Relaxed structures: Pnma Ni2Ge(100) on P21/m Ir4Si5(001)

3 cells of Ni2Ge(100) on 4 of Ir4Si5(001), with [001] along [010]; the film is strained by +3.8% and +0.8% in the plane and −2.4% along its normal. The learned potential PET-MAD placed the film on the substrate, for up to three pairs of terminations. DFT then relaxed up to 6 Å on each side of the interface, with the rest of the substrate held and the rest of the film rigid, and the same atoms of each slab alone.

The interface (30 Ge, 32 Ir, 60 Ni and 40 Si atoms), relaxed in r2SCAN+rVV10:
162
Lattice="7.2229 0 0 0 11.7864 0 0 0 38.4" pbc="T T F"
Si 2.708 0.498 7.339
Si 6.32 0.498 7.339
Si 2.708 6.391 7.339
Si 6.32 6.391 7.339
Ir 0.902 4.96 7.695
Ir 4.513 4.96 7.695
Ir 0.902 10.853 7.695
Ir 4.513 10.853 7.695
Ir 2.707 2.453 8.761
Ir 6.318 2.453 8.761
Ir 2.707 8.347 8.761
Ir 6.318 8.347 8.761
Si 0.901 0.923 9.11
Si 4.513 0.923 9.11
Si 0.901 6.816 9.11
Si 4.513 6.816 9.11
Si 0.903 4.141 9.86
Si 4.515 4.141 9.86
Si 0.903 10.034 9.86
Si 4.515 10.034 9.86
Si 2.71 1.442 10.875
Si 6.321 1.442 10.875
Si 2.71 7.336 10.875
Si 6.321 7.336 10.875
Ir 0.902 0.126 11.444
Ir 4.514 0.126 11.444
Ir 0.902 6.019 11.444
Ir 4.514 6.019 11.444
Ir 2.707 3.705 11.487
Ir 6.318 3.705 11.487
Ir 2.707 9.598 11.487
Ir 6.318 9.598 11.487
Si 0.903 2.413 12.557
Si 4.514 2.413 12.557
Si 0.903 8.306 12.557
Si 4.514 8.306 12.557
Si 6.317 5.289 13.349
Si 2.701 11.193 13.346
Si 6.325 11.166 13.345
Si 2.694 5.306 13.353
Ir 0.886 0.68 14.222
Ir 4.528 0.68 14.226
Ir 2.702 3.042 14.242
Ir 6.333 3.035 14.232
Ir 0.88 6.582 14.25
Ir 4.515 6.573 14.231
Ir 2.681 8.928 14.227
Ir 6.332 8.909 14.237
Si 4.521 4.324 15.144
Si 4.51 10.199 15.107
Si 0.904 4.343 15.183
Si 0.895 10.218 15.177
Si 2.742 1.362 15.941
Si 6.325 1.362 15.965
Si 6.3 7.213 15.996
Si 2.678 7.296 15.978
Ir 6.335 3.644 16.942
Ir 2.756 9.567 16.937
Ir 0.943 0.101 16.973
Ir 4.516 0.051 16.969
Ir 2.751 3.542 16.977
Ir 4.435 5.94 16.983
Ir 0.929 5.959 17.043
Ir 6.291 9.46 16.952
Si 0.877 2.348 17.747
Si 4.6 2.287 17.743
Si 4.474 8.168 17.739
Si 0.929 8.295 17.739
Si 6.405 11.329 18.403
Si 6.279 5.473 18.508
Si 2.669 5.208 18.574
Si 2.676 11.485 18.58
Ni 4.502 10.115 18.894
Ni 6.24 3.099 19.509
Ni 4.064 6.734 19.524
Ni 2.383 8.986 19.475
Ni 3.522 3.03 19.574
Ge 1.469 6.982 20.146
Ge 1.272 2.802 20.3
Ge 1.158 10.74 20.43
Ge 4.982 1.194 20.515
Ni 6.363 6.615 20.503
Ni 6.05 10.911 20.548
Ge 5.068 8.643 20.628
Ni 2.626 0.802 20.748
Ge 4.903 4.699 20.769
Ni 2.461 4.928 20.842
Ni 0.273 8.764 21.441
Ni 0.059 1.028 21.482
Ni 0.028 4.564 21.52
Ni 4 10.499 21.815
Ni 3.992 2.813 21.996
Ni 4.156 6.746 21.976
Ni 1.548 6.657 22.538
Ni 1.519 2.811 22.676
Ni 1.599 10.691 22.721
Ge 6.353 2.772 22.807
Ge 6.454 6.748 22.841
Ge 6.45 10.613 22.831
Ge 2.775 8.659 22.907
Ge 2.802 0.854 23.146
Ge 2.8 4.76 23.207
Ni 5.171 0.762 23.265
Ni 5.198 4.75 23.336
Ni 5.153 8.701 23.338
Ni 0.437 0.829 23.983
Ni 0.454 4.781 23.995
Ni 0.515 8.647 23.958
Ni 3.478 2.775 24.434
Ni 3.467 6.764 24.382
Ni 3.511 10.647 24.374
Ni 6.005 2.782 25.112
Ni 6.005 6.711 25.112
Ni 6.005 10.64 25.112
Ge 1.168 2.794 25.235
Ge 1.168 6.723 25.235
Ge 1.168 10.651 25.235
Ge 4.779 0.83 25.669
Ge 4.779 4.759 25.669
Ge 4.779 8.688 25.669
Ni 2.394 0.817 25.789
Ni 2.394 4.746 25.789
Ni 2.394 8.675 25.789
Ni 7.118 0.823 26.43
Ni 7.118 4.752 26.43
Ni 7.118 8.681 26.43
Ni 4.048 2.796 26.901
Ni 4.048 6.725 26.901
Ni 4.048 10.654 26.901
Ni 1.551 2.804 27.544
Ni 1.551 6.732 27.544
Ni 1.551 10.661 27.544
Ge 6.41 2.795 27.719
Ge 6.41 6.724 27.719
Ge 6.41 10.653 27.719
Ge 2.748 0.836 28.147
Ge 2.748 4.765 28.147
Ge 2.748 8.694 28.147
Ni 5.119 0.829 28.283
Ni 5.119 4.757 28.283
Ni 5.119 8.686 28.283
Ni 0.398 0.85 28.818
Ni 0.398 4.779 28.818
Ni 0.398 8.708 28.818
Ni 3.487 2.796 29.415
Ni 3.487 6.725 29.415
Ni 3.487 10.654 29.415
Ni 5.915 2.788 29.976
Ni 5.915 6.717 29.976
Ni 5.915 10.646 29.976
Ni 2.291 0.826 30.48
Ni 2.291 4.755 30.48
Ni 2.291 8.684 30.48
Ge 1.029 2.79 30.621
Ge 1.029 6.718 30.621
Ge 1.029 10.647 30.621
Ge 4.648 0.825 30.656
Ge 4.648 4.754 30.656
Ge 4.648 8.682 30.656
Ni 6.971 0.823 31.087
Ni 6.971 4.752 31.087
Ni 6.971 8.681 31.087

The strained slab of Pnma Ni2Ge(100) alone (30 Ge and 60 Ni atoms), relaxed in r2SCAN+rVV10:
90
Lattice="7.2229 0 0 0 11.7864 0 0 0 25.6" pbc="T T F"
Ni 3.356 2.767 7.135
Ni 3.356 6.694 7.136
Ni 3.356 10.624 7.136
Ge 4.645 0.801 7.597
Ge 1.059 2.766 7.565
Ge 4.646 4.729 7.601
Ge 1.06 6.694 7.565
Ge 4.646 8.658 7.603
Ge 1.06 10.623 7.565
Ni 5.916 2.764 7.75
Ni 5.917 10.623 7.75
Ni 5.917 6.693 7.75
Ni 2.312 0.801 8.278
Ni 2.312 4.73 8.278
Ni 2.312 8.658 8.279
Ni 7.082 0.799 8.79
Ni 7.081 4.727 8.789
Ni 7.081 8.657 8.789
Ni 4.037 2.75 9.407
Ni 4.038 6.685 9.407
Ni 4.038 10.606 9.407
Ni 1.497 2.763 9.928
Ni 1.498 6.691 9.928
Ni 1.498 10.62 9.928
Ge 6.348 2.759 10.095
Ge 6.349 6.688 10.095
Ge 6.349 10.617 10.095
Ge 2.81 0.794 10.518
Ge 2.809 4.723 10.519
Ge 2.81 8.652 10.52
Ni 5.164 0.791 10.731
Ni 5.163 4.721 10.729
Ni 5.165 8.65 10.732
Ni 0.471 0.8 11.288
Ni 0.47 4.729 11.288
Ni 0.471 8.657 11.288
Ni 3.44 2.757 11.812
Ni 3.44 6.684 11.812
Ni 3.44 10.614 11.812
Ni 5.979 2.753 12.461
Ni 5.979 6.681 12.461
Ni 5.979 10.61 12.461
Ge 1.142 2.764 12.584
Ge 1.142 6.693 12.584
Ge 1.142 10.622 12.584
Ge 4.754 0.801 13.017
Ge 4.754 4.729 13.017
Ge 4.754 8.658 13.017
Ni 2.369 0.788 13.137
Ni 2.369 4.717 13.137
Ni 2.369 8.645 13.137
Ni 7.093 0.794 13.779
Ni 7.093 4.723 13.779
Ni 7.093 8.651 13.779
Ni 4.023 2.767 14.249
Ni 4.023 6.695 14.249
Ni 4.023 10.624 14.249
Ni 1.525 2.774 14.893
Ni 1.525 6.703 14.893
Ni 1.525 10.632 14.893
Ge 6.385 2.766 15.067
Ge 6.385 6.694 15.067
Ge 6.385 10.623 15.067
Ge 2.723 0.806 15.495
Ge 2.723 4.735 15.495
Ge 2.723 8.664 15.495
Ni 5.094 0.799 15.632
Ni 5.094 4.728 15.632
Ni 5.094 8.657 15.632
Ni 0.373 0.821 16.166
Ni 0.373 4.75 16.166
Ni 0.373 8.678 16.166
Ni 3.462 2.767 16.764
Ni 3.462 6.695 16.764
Ni 3.462 10.624 16.764
Ni 5.89 2.759 17.325
Ni 5.89 6.688 17.325
Ni 5.89 10.616 17.325
Ni 2.265 0.797 17.828
Ni 2.265 4.726 17.828
Ni 2.265 8.654 17.828
Ge 4.622 0.795 18.005
Ge 1.004 2.76 17.969
Ge 4.622 4.724 18.005
Ge 1.004 6.689 17.969
Ge 4.622 8.653 18.005
Ge 1.004 10.618 17.969
Ni 6.945 0.794 18.435
Ni 6.945 4.723 18.435
Ni 6.945 8.651 18.435

The interface (30 Ge, 32 Ir, 60 Ni and 40 Si atoms), relaxed in r2SCAN+rVV10:
162
Lattice="7.2229 0 0 0 11.7864 0 0 0 38.4" pbc="T T F"
Ir 2.711 2.473 7.449
Ir 6.322 2.473 7.449
Ir 2.711 8.366 7.449
Ir 6.322 8.366 7.449
Si 0.906 0.921 7.535
Si 4.518 0.921 7.535
Si 0.906 6.814 7.535
Si 4.518 6.814 7.535
Si 0.91 4.216 8.251
Si 4.521 4.216 8.251
Si 0.91 10.109 8.251
Si 4.521 10.109 8.251
Si 2.714 1.401 9.411
Si 6.325 1.401 9.411
Si 2.714 7.295 9.411
Si 6.325 7.295 9.411
Ir 0.906 0.095 9.972
Ir 4.518 0.095 9.972
Ir 2.711 3.705 10.017
Ir 6.322 3.705 10.017
Ir 0.906 5.988 9.972
Ir 4.518 5.988 9.972
Ir 2.711 9.598 10.017
Ir 6.322 9.598 10.017
Si 0.906 2.422 11.04
Si 4.518 2.422 11.04
Si 0.906 8.315 11.04
Si 4.518 8.315 11.04
Si 2.71 5.288 11.831
Si 6.321 5.288 11.831
Si 2.71 11.181 11.831
Si 6.321 11.181 11.831
Ir 0.903 0.685 12.733
Ir 4.514 0.685 12.733
Ir 0.903 6.579 12.733
Ir 4.514 6.579 12.733
Ir 2.709 3.047 12.752
Ir 6.32 3.047 12.752
Ir 2.709 8.94 12.752
Ir 6.32 8.94 12.752
Si 0.895 4.33 13.646
Si 4.519 4.323 13.632
Si 4.512 10.215 13.623
Si 0.89 10.222 13.656
Si 2.694 1.264 14.418
Si 6.319 1.355 14.424
Si 2.687 7.179 14.419
Si 6.294 7.274 14.416
Ir 4.549 0.025 15.423
Ir 4.569 5.913 15.441
Ir 0.826 0.017 15.514
Ir 2.696 3.603 15.504
Ir 0.798 5.932 15.471
Ir 2.674 9.487 15.503
Ir 6.278 9.505 15.576
Ir 6.321 3.611 15.842
Si 0.928 2.257 16.135
Si 4.493 2.254 16.121
Si 0.863 8.205 16.105
Si 4.471 8.185 16.096
Si 2.667 5.557 16.94
Si 2.741 11.277 17.045
Si 6.233 5.586 17.306
Si 6.29 11.268 17.264
Si 2.734 3.01 17.774
Si 6.338 2.41 17.932
Si 6.234 8.638 17.945
Si 2.624 8.746 17.908
Ir 4.471 0.892 18.094
Ir 4.334 7.016 18.107
Ir 1.186 1.081 18.177
Ir 0.846 7.03 18.159
Ni 2.865 5.011 19.068
Ni 2.957 10.582 19.227
Ni 5.763 10.37 19.402
Ni 3.096 2.401 19.765
Ni 5.943 6.146 19.928
Ge 0.758 10.393 20.006
Ni 5.681 2.333 20.081
Ge 4.543 8.314 20.203
Ge 0.765 2.377 20.301
Ge 1.067 5.99 20.326
Ni 2.047 8.339 20.271
Ge 4.406 0.357 20.546
Ge 4.536 4.282 20.534
Ni 2.011 0.436 20.891
Ni 2.124 4.108 21.164
Ni 6.763 8.377 21.197
Ni 6.726 0.304 21.407
Ni 6.82 4.242 21.417
Ni 3.799 6.369 21.562
Ni 3.878 10.071 21.653
Ni 3.86 2.279 22.032
Ni 1.267 10.129 22.317
Ge 6.119 6.319 22.509
Ni 1.275 2.198 22.633
Ni 1.301 6.082 22.618
Ge 6.112 2.285 22.683
Ge 2.501 8.15 22.71
Ge 6.132 10.104 22.67
Ge 2.539 0.214 23.1
Ni 4.911 4.378 23.177
Ni 4.856 8.168 23.2
Ni 4.894 0.247 23.253
Ge 2.576 4.158 23.335
Ni 0.254 8.134 23.764
Ni 0.193 0.228 23.857
Ni 0.154 4.158 23.886
Ni 3.251 6.275 24.235
Ni 3.171 9.987 24.22
Ni 3.228 2.133 24.384
Ni 5.733 2.204 24.993
Ni 5.733 6.132 24.993
Ni 5.733 10.061 24.993
Ge 0.896 2.215 25.116
Ge 0.896 6.144 25.116
Ge 0.896 10.073 25.116
Ge 4.508 0.252 25.549
Ge 4.508 4.18 25.549
Ge 4.508 8.109 25.549
Ni 2.123 0.239 25.67
Ni 2.123 4.167 25.67
Ni 2.123 8.096 25.67
Ni 6.847 0.245 26.311
Ni 6.847 4.173 26.311
Ni 6.847 8.102 26.311
Ni 3.776 2.217 26.782
Ni 3.776 6.146 26.782
Ni 3.776 10.075 26.782
Ni 1.279 2.225 27.425
Ni 1.279 6.154 27.425
Ni 1.279 10.082 27.425
Ge 6.139 2.216 27.6
Ge 6.139 6.145 27.6
Ge 6.139 10.074 27.6
Ge 2.476 0.257 28.028
Ge 2.476 4.186 28.028
Ge 2.476 8.115 28.028
Ni 4.848 0.25 28.164
Ni 4.848 4.179 28.164
Ni 4.848 8.107 28.164
Ni 0.127 0.272 28.699
Ni 0.127 4.2 28.699
Ni 0.127 8.129 28.699
Ni 3.215 2.217 29.296
Ni 3.215 6.146 29.296
Ni 3.215 10.075 29.296
Ni 5.644 2.21 29.857
Ni 5.644 6.138 29.857
Ni 5.644 10.067 29.857
Ni 2.019 0.248 30.361
Ni 2.019 4.176 30.361
Ni 2.019 8.105 30.361
Ge 4.376 0.246 30.537
Ge 0.757 2.211 30.502
Ge 4.376 4.175 30.537
Ge 0.757 6.14 30.502
Ge 4.376 8.104 30.537
Ge 0.757 10.069 30.502
Ni 6.699 0.245 30.968
Ni 6.699 4.173 30.968
Ni 6.699 8.102 30.968

The interface (30 Ge, 32 Ir, 60 Ni and 40 Si atoms), relaxed in r2SCAN+rVV10:
162
Lattice="7.2229 0 0 0 11.7864 0 0 0 38.4" pbc="T T F"
Si 0.901 4.235 7.263
Si 4.513 4.235 7.263
Si 0.901 10.128 7.263
Si 4.513 10.128 7.263
Si 2.707 1.398 8.147
Si 6.319 1.398 8.147
Si 2.707 7.291 8.147
Si 6.319 7.291 8.147
Ir 2.708 3.676 8.733
Ir 6.32 3.676 8.733
Ir 2.708 9.569 8.733
Ir 6.32 9.569 8.733
Ir 0.899 0.121 8.798
Ir 4.511 0.121 8.798
Ir 0.899 6.014 8.798
Ir 4.511 6.014 8.798
Si 0.903 2.403 9.819
Si 4.514 2.403 9.819
Si 0.903 8.296 9.819
Si 4.514 8.296 9.819
Si 2.708 5.306 10.602
Si 6.32 5.306 10.602
Si 2.708 11.199 10.602
Si 6.32 11.199 10.602
Ir 0.901 0.7 11.537
Ir 4.512 0.7 11.537
Ir 2.708 3.052 11.514
Ir 6.32 3.052 11.514
Ir 0.901 6.593 11.537
Ir 4.512 6.593 11.537
Ir 2.708 8.945 11.514
Ir 6.32 8.945 11.514
Si 0.903 4.336 12.422
Si 4.514 4.336 12.422
Si 0.903 10.229 12.422
Si 4.514 10.229 12.422
Si 2.709 1.319 13.187
Si 6.32 1.319 13.187
Si 2.709 7.212 13.187
Si 6.32 7.212 13.187
Ir 4.484 5.897 14.249
Ir 0.915 -0.001 14.307
Ir 4.51 0.03 14.296
Ir 2.684 3.579 14.336
Ir 6.322 3.573 14.288
Ir 0.927 5.908 14.289
Ir 2.709 9.479 14.328
Ir 6.331 9.473 14.297
Si 4.523 8.161 14.834
Si 0.891 2.252 14.895
Si 4.501 2.286 14.906
Si 0.911 8.157 14.917
Si 6.329 5.463 15.778
Si 2.676 5.457 15.908
Si 2.716 11.368 15.915
Si 6.304 11.354 15.879
Si 6.296 2.915 16.639
Si 2.772 8.675 16.628
Si 6.313 8.765 16.602
Si 2.655 2.866 16.676
Ir 4.55 6.987 16.898
Ir 0.82 1.329 17.041
Ir 4.495 1.355 17.08
Ir 0.894 7.323 17.12
Ir 6.391 4.878 18.035
Ir 3.081 10.503 18.09
Ir 6.163 10.645 18.089
Ir 2.546 4.846 18.178
Si 0.944 9.396 18.333
Si 4.47 3.57 18.368
Si 4.602 8.686 18.443
Si 0.843 3.258 18.489
Ni 4.834 6.482 19.461
Ni 4.837 1.843 19.694
Ni 0.235 6.048 20.012
Ge 2.563 6.2 20.245
Ni 4.805 9.887 20.161
Ni 0.334 1.972 20.254
Ge 6.22 0.042 20.431
Ge 2.63 1.884 20.364
Ni 0.181 9.82 20.433
Ge 6.218 3.909 20.49
Ge 2.49 9.907 20.5
Ni 3.762 4.048 20.673
Ge 6.196 7.896 20.805
Ni 3.84 0.041 21.15
Ni 3.793 7.959 21.185
Ni 1.333 4.004 21.471
Ni 1.339 0.04 21.603
Ni 1.31 7.856 21.584
Ni 5.638 5.788 21.866
Ni 5.674 1.927 22.014
Ni 5.687 9.937 22.306
Ni 3.049 5.932 22.577
Ni 3.091 2.014 22.679
Ge 0.718 2.054 22.819
Ge 0.676 5.883 22.824
Ni 3.123 9.891 22.786
Ge 0.738 9.851 22.889
Ge 4.335 3.973 23.033
Ge 4.42 0.08 23.348
Ni 6.68 3.955 23.449
Ni 6.689 7.831 23.441
Ge 4.328 7.884 23.39
Ni 6.78 0.088 23.519
Ni 2.046 3.986 24.013
Ni 2.06 0.057 24.061
Ni 1.994 7.89 24.055
Ni 5.008 5.865 24.435
Ni 5.009 2.101 24.488
Ni 5.019 9.866 24.613
Ni 0.319 2.024 25.207
Ni 0.319 5.953 25.207
Ni 0.319 9.882 25.207
Ge 2.704 2.013 25.33
Ge 2.704 5.941 25.33
Ge 2.704 9.87 25.33
Ge 6.316 0.047 25.763
Ge 6.316 3.976 25.763
Ge 6.316 7.905 25.763
Ni 3.931 0.06 25.883
Ni 3.931 3.989 25.883
Ni 3.931 7.918 25.883
Ni 1.432 0.054 26.525
Ni 1.432 3.983 26.525
Ni 1.432 7.912 26.525
Ni 5.585 2.01 26.995
Ni 5.585 5.939 26.995
Ni 5.585 9.868 26.995
Ni 3.087 2.003 27.639
Ni 3.087 5.931 27.639
Ni 3.087 9.86 27.639
Ge 0.724 2.011 27.813
Ge 0.724 5.94 27.813
Ge 0.724 9.869 27.813
Ge 4.285 0.042 28.241
Ge 4.285 3.97 28.241
Ge 4.285 7.899 28.241
Ni 6.656 0.049 28.378
Ni 6.656 3.978 28.378
Ni 6.656 7.906 28.378
Ni 1.935 0.027 28.912
Ni 1.935 3.956 28.912
Ni 1.935 7.885 28.912
Ni 5.024 2.01 29.509
Ni 5.024 5.939 29.509
Ni 5.024 9.868 29.509
Ni 0.229 2.018 30.071
Ni 0.229 5.947 30.071
Ni 0.229 9.875 30.071
Ni 3.827 0.051 30.574
Ni 3.827 3.98 30.574
Ni 3.827 7.909 30.574
Ge 2.566 2.017 30.715
Ge 2.566 5.945 30.715
Ge 2.566 9.874 30.715
Ge 6.184 0.053 30.751
Ge 6.184 3.981 30.751
Ge 6.184 7.91 30.751
Ni 1.284 0.054 31.181
Ni 1.284 3.983 31.181
Ni 1.284 7.912 31.181
